Relaxed point defects in Al17O21N3 (P1)

Each is one defect in a periodic cell, named by the atoms that it adds and removes. Nearby atoms may have rearranged, and its site needn't be the most stable one. Unless it was free, the lattice is the bulk crystal's, which may come from another functional.

One Al vacancy (Al50N9O63, net moment 1 μB), relaxed in r2SCAN:
122
Lattice="-2.7618 4.0575 -8.3726 5.7124 7.9225 0.0019 19.919 11.9791 -8.3665" pbc="T T T"
Al 21.453 21.906 -15.378
O 15.892 15.964 -15.312
O 18.693 20.068 -15.192
O 14.334 13.985 -14.034
Al 20.113 19.925 -13.997
O 22.901 22.045 -14.017
Al 17.163 16.074 -13.887
O 17.349 17.905 -13.924
O 20.027 18.019 -13.897
O 18.545 16.076 -12.566
N 9.961 12.13 -12.548
Al 11.537 13.055 -12.531
Al 14.35 14.98 -12.495
N 15.911 15.916 -12.495
O 12.902 16.055 -12.544
Al 13.041 17.954 -12.517
Al 18.499 17.998 -12.495
Al 21.411 17.973 -12.515
O 18.683 19.893 -12.542
N 21.334 19.874 -12.516
Al 22.813 20.932 -12.524
O 5.822 9.967 -11.169
Al 8.717 11.997 -11.162
O 19.993 18.004 -11.223
O 8.464 10.169 -11.058
Al 14.32 12.042 -11.127
O 17.305 17.909 -11.094
O 8.682 13.92 -11.028
O 14.332 13.953 -11.019
O 11.496 14.072 -11.013
O 17.131 14.092 -11.039
Al 11.445 16.002 -11.021
Al 17.096 16.102 -10.983
O 18.566 15.849 -9.859
O 4.354 7.955 -9.781
Al 2.94 8.989 -9.775
O 12.886 15.854 -9.849
O 15.727 15.907 -9.763
O 21.411 15.881 -9.777
Al 19.967 16.895 -9.786
N 24.397 20.025 -9.764
Al 8.58 8.982 -9.747
Al 5.793 11.008 -9.703
Al 11.538 11.07 -9.704
N 7.309 12.051 -9.671
O 9.955 12.069 -9.692
N 13.025 12.103 -9.74
O 15.646 12.082 -9.696
Al 18.519 14.007 -9.677
Al 7.252 14.064 -9.717
Al 22.899 19.023 -9.713
Al 12.871 13.999 -9.64
Al 10.117 14.053 -9.637
Al 15.768 14.076 -9.65
O 0.174 5.854 -8.479
Al 14.275 11.979 -8.377
O 8.671 13.929 -8.377
O 11.454 13.861 -8.403
O 14.35 13.95 -8.353
O 17.13 13.875 -8.43
O 20.033 13.94 -8.386
O 2.986 10.027 -8.27
O 14.297 10.016 -8.272
Al 8.65 11.965 -8.32
O 8.642 10.025 -8.229
O 5.793 10.102 -8.198
O 11.449 10.145 -8.184
O 22.837 18.066 -8.217
O -1.431 3.952 -6.966
Al 0.096 4.956 -6.959
Al 4.413 9.906 -6.989
Al 7.183 9.895 -7.001
Al 10.091 9.881 -6.978
Al 12.845 9.894 -7.013
Al 15.745 9.896 -7.033
Al 11.472 12.881 -6.961
Al 17.112 12.906 -6.974
Al 2.984 7.073 -6.891
O 1.566 8.099 -6.881
O 7.22 8.08 -6.854
O 7.347 11.881 -6.925
O 9.929 11.888 -6.915
O 13.002 11.89 -6.928
O 15.577 11.882 -6.945
Al 14.361 14.981 -6.87
Al 20.036 14.976 -6.893
O 18.605 15.998 -6.882
O 4.402 8.09 -6.794
O 10.062 8.084 -6.786
Al 11.528 7.837 -5.675
O 14.334 10.045 -5.66
Al 5.841 7.954 -5.611
O 5.791 9.934 -5.65
O 11.47 9.913 -5.64
O 8.658 10.028 -5.634
O 17 13.947 -5.559
O 2.991 5.928 -5.484
O 5.723 6.025 -5.506
Al 8.609 11.903 -5.475
Al 14.269 11.924 -5.499
O 14.34 13.849 -5.453
O 4.291 4.075 -4.185
O 4.412 7.902 -4.177
Al 8.566 8.913 -4.153
Al 0.125 3.071 -4.13
N 1.617 4.099 -4.143
Al 4.343 5.994 -4.148
Al 7.185 5.983 -4.136
N 7.072 7.879 -4.143
O 10.086 7.896 -4.121
Al 11.516 10.963 -4.132
N 12.992 12.003 -4.14
O 2.966 5.932 -2.809
O 5.716 6.015 -2.85
Al 5.758 8.005 -2.781
O 0.097 1.982 -2.676
Al 2.832 4.037 -2.668
O 8.623 10 -2.658
O 4.293 3.898 -1.511
Al 1.503 2.068 -1.309
O 7.089 8.007 -1.338
Al 0.001 0.011 -0.017
